Relaxed structures: F-43m ZnSe(110) on P21/c LaTaO4(001)

2 cells of ZnSe(110) on 1 of LaTaO4(001), with [001] along [010]; the film is strained by −1.5% and −4.6% in the plane and +2.0% along its normal. The learned potential PET-MAD placed the film on the substrate, for up to three pairs of terminations. DFT then relaxed up to 6 Å on each side of the interface, with the rest of the substrate held and the rest of the film rigid, and the same atoms of each slab alone.

The interface (10 La, 40 O, 20 Se, 10 Ta and 20 Zn atoms), relaxed in r2SCAN+rVV10:
100
Lattice="5.5612 0 0 0 7.6174 0 0 0 51.84" pbc="T T F"
O 4.674 6.213 6.755
La 1.226 5.047 7.133
O 2.657 2.759 7.316
O 0.158 3.07 7.615
O 2.252 7.516 7.692
Ta 1.396 1.602 8.049
Ta 4.119 6.748 8.431
O 5.136 0.768 8.556
O 2.813 5.225 8.821
O 5.516 5.518 9.076
La 4.088 3.267 9.306
O 1.989 1.871 9.787
O 3.739 7.113 10.571
La 1.544 5.932 10.873
O 0.052 3.439 11.16
O 2.677 3.899 11.425
Ta 1.48 2.319 11.74
O 0.508 0.638 11.755
O 3.252 1.579 12.363
Ta 4.26 7.521 12.433
O 5.469 5.933 12.677
O 2.836 6.33 12.916
La 4.29 3.959 13.228
O 0.921 2.684 13.565
O 4.64 0.298 14.359
La 1.271 6.64 14.696
O 2.725 4.269 15.008
O 0.092 4.666 15.247
Ta 1.301 3.078 15.491
O 2.31 1.403 15.561
O 5.09 2.352 16.185
Ta 4.082 0.676 16.255
O 2.873 6.706 16.499
O 5.506 7.103 16.738
La 4.052 4.732 17.05
O 1.86 3.456 17.387
O 3.702 1.071 18.181
La 1.509 7.413 18.519
O 0.056 5.042 18.83
O 2.689 5.439 19.07
Ta 1.479 3.851 19.313
O 0.471 2.175 19.384
Ta 4.269 1.42 20.046
O 3.254 3.102 20.05
O 5.456 7.479 20.268
O 2.837 0.26 20.588
La 4.271 5.484 20.901
O 0.919 4.263 21.181
O 4.715 1.766 22.038
La 1.346 0.577 22.396
O 2.684 5.804 22.761
O 0.034 6.364 22.764
Ta 1.224 4.635 23.144
O 2.272 3.031 23.315
O 4.843 3.999 23.442
Ta 4.124 2.207 23.809
O 3.109 0.608 23.972
La 4.21 6.154 24.617
O 0.047 1.43 24.733
O 0.998 5.249 24.946
Zn 1.251 1.483 26.305
Se 3.065 3.196 26.39
Zn 1.607 5.113 26.788
Se 2.714 7.227 26.935
Se 0.144 1.44 28.566
Zn 4.128 3.216 28.596
Se 0.019 5.156 28.607
Zn 4.242 7.18 28.764
Zn 1.404 1.403 30.65
Zn 1.372 5.19 30.639
Se 2.861 3.305 30.655
Se 2.845 7.098 30.727
Se 0.086 1.391 32.705
Zn 4.19 3.296 32.705
Se 0.086 5.2 32.705
Zn 4.19 7.104 32.705
Zn 1.41 1.391 34.741
Se 2.867 3.296 34.741
Zn 1.41 5.2 34.741
Se 2.867 7.104 34.741
Se 0.086 1.391 36.777
Zn 4.19 3.296 36.777
Se 0.086 5.2 36.777
Zn 4.19 7.104 36.777
Zn 1.41 1.391 38.813
Se 2.867 3.296 38.813
Zn 1.41 5.2 38.813
Se 2.867 7.104 38.813
Zn 4.207 3.3 40.814
Zn 4.207 7.109 40.814
Se 0.11 1.395 40.872
Se 0.11 5.204 40.872
Se 2.857 3.303 42.836
Se 2.857 7.112 42.836
Zn 1.383 1.399 42.984
Zn 1.383 5.207 42.984
Zn 4.604 3.303 44.431
Zn 4.604 7.111 44.431
Se 0.226 1.398 45.109
Se 0.226 5.207 45.109

The strained slab of F-43m ZnSe(110) alone (20 Se and 20 Zn atoms), relaxed in r2SCAN+rVV10:
40
Lattice="5.5612 0 0 0 7.6174 0 0 0 32" pbc="T T F"
Se 3.011 3.3 6.648
Se 3.012 7.11 6.647
Zn 1.828 1.397 7.327
Zn 1.829 5.205 7.328
Zn 4.169 3.301 8.775
Zn 4.167 7.11 8.775
Se 0.081 1.396 8.923
Se 0.082 5.205 8.924
Zn 1.429 1.394 10.946
Se 2.894 3.297 10.888
Zn 1.429 5.202 10.947
Se 2.893 7.106 10.889
Se 0.087 1.389 12.948
Zn 4.191 3.293 12.948
Se 0.087 5.198 12.948
Zn 4.191 7.102 12.948
Zn 1.41 1.389 14.984
Se 2.868 3.293 14.984
Zn 1.41 5.198 14.984
Se 2.868 7.102 14.984
Se 0.087 1.389 17.02
Zn 4.191 3.293 17.02
Se 0.087 5.198 17.02
Zn 4.191 7.102 17.02
Zn 1.41 1.389 19.056
Se 2.868 3.293 19.056
Zn 1.41 5.198 19.056
Se 2.868 7.102 19.056
Se 0.111 1.393 21.116
Zn 4.208 3.298 21.057
Se 0.111 5.202 21.116
Zn 4.208 7.107 21.057
Se 2.858 3.301 23.079
Se 2.858 7.11 23.079
Zn 1.384 1.397 23.228
Zn 1.384 5.205 23.228
Zn 4.605 3.3 24.674
Zn 4.605 7.109 24.674
Se 0.226 1.396 25.353
Se 0.226 5.204 25.353
